Relaxed crystal structures

Ag2Ti2P2S11 (Pnma), relaxed in r2SCAN+rVV10:
{"group": "Pnma", "cell": {"a": 8.496, "b": 6.83, "c": 24.084}, "sites": [["Ag", "4c", 0.0997, 0.25, 0.1942], ["Ag", "4c", 0.1082, 0.25, 0.6929], ["Ti", "8d", 0.2447, 0.5044, 0.9217], ["P", "4c", 0.0012, 0.25, 0.847], ["P", "4c", 0.4954, 0.25, 0.1509], ["S", "4c", 0.1404, 0.25, 0.4842], ["S", "4c", 0.2394, 0.25, 0.343], ["S", "4c", 0.2449, 0.25, 0.8453], ["S", "4c", 0.259, 0.25, 0.9848], ["S", "4c", 0.3798, 0.25, 0.4824], ["S", "4c", 0.3872, 0.25, 0.2254], ["S", "4c", 0.3945, 0.25, 0.7272], ["S", "8d", 0.0399, 0.5035, 0.1068], ["S", "8d", 0.043, 0.0037, 0.6075]]}

Cs2Ag2TiS4 (P42/mcm), relaxed in r2SCAN+rVV10:
{"group": "P4_2/mcm", "cell": {"a": 6.002, "c": 13.61}, "sites": [["Cs", "4j", 0.2711, 0.2711, 0.5], ["Ti", "2b", 0, 0, 0.25], ["Ag", "4e", 0, 0.5, 0.25], ["S", "8o", 0.2159, 0.2159, 0.1488]]}

Ag2ZnTiS4 (I-4), relaxed in r2SCAN+rVV10:
{"group": "I-4", "cell": {"a": 5.688, "c": 10.621}, "sites": [["Ag", "2a", 0, 0, 0], ["Ti", "2b", 0, 0, 0.5], ["Ag", "2c", 0, 0.5, 0.25], ["Zn", "2d", 0, 0.5, 0.75], ["S", "8g", 0.2854, 0.2533, 0.1235]]}

Ag2HgTiS4 (I-4), relaxed in r2SCAN+rVV10:
{"group": "I-4", "cell": {"a": 5.783, "c": 11.036}, "sites": [["Ag", "2a", 0, 0, 0], ["Ti", "2b", 0, 0, 0.5], ["Ag", "2c", 0, 0.5, 0.25], ["Hg", "2d", 0, 0.5, 0.75], ["S", "8g", 0.2674, 0.2711, 0.1155]]}

TiP2Se2S4 (Fdd2), relaxed in r2SCAN+rVV10:
{"group": "Fdd2", "cell": {"a": 7.689, "b": 11.088, "c": 21.802}, "sites": [["Ti", "8a", 0, 0, 0], ["P", "16b", 0.1117, 0.0629, 0.1652], ["Se", "16b", 0.2432, 0.0202, 0.0787], ["S", "16b", 0.2662, 0.0307, 0.238], ["S", "16b", 0.0131, 0.2311, 0.1752]]}

TiP2Se2S4 (Fdd2), relaxed in r2SCAN+rVV10:
{"group": "Fdd2", "cell": {"a": 8.011, "b": 10.998, "c": 21.31}, "sites": [["Ti", "8a", 0, 0, 0], ["P", "16b", 0.1108, 0.0598, 0.161], ["S", "16b", 0.2228, 0.02, 0.078], ["Se", "16b", 0.2679, 0.0174, 0.2408], ["S", "16b", 0.0252, 0.2318, 0.1731]]}

TiP2Se2S4 (Fdd2), relaxed in r2SCAN:
{"group": "Fdd2", "cell": {"a": 8.359, "b": 11.166, "c": 21.499}, "sites": [["Ti", "8a", 0, 0, 0], ["P", "16b", 0.1073, 0.0597, 0.1619], ["S", "16b", 0.2096, 0.0217, 0.0783], ["Se", "16b", 0.2671, 0.0205, 0.2386], ["S", "16b", 0.0309, 0.2302, 0.1749]]}

Ag2CdTiS4 (I-4), relaxed in r2SCAN+rVV10:
{"group": "I-4", "cell": {"a": 5.767, "c": 11.052}, "sites": [["Ag", "2a", 0, 0, 0], ["Ti", "2b", 0, 0, 0.5], ["Ag", "2c", 0, 0.5, 0.25], ["Cd", "2d", 0, 0.5, 0.75], ["S", "8g", 0.2697, 0.2698, 0.1163]]}
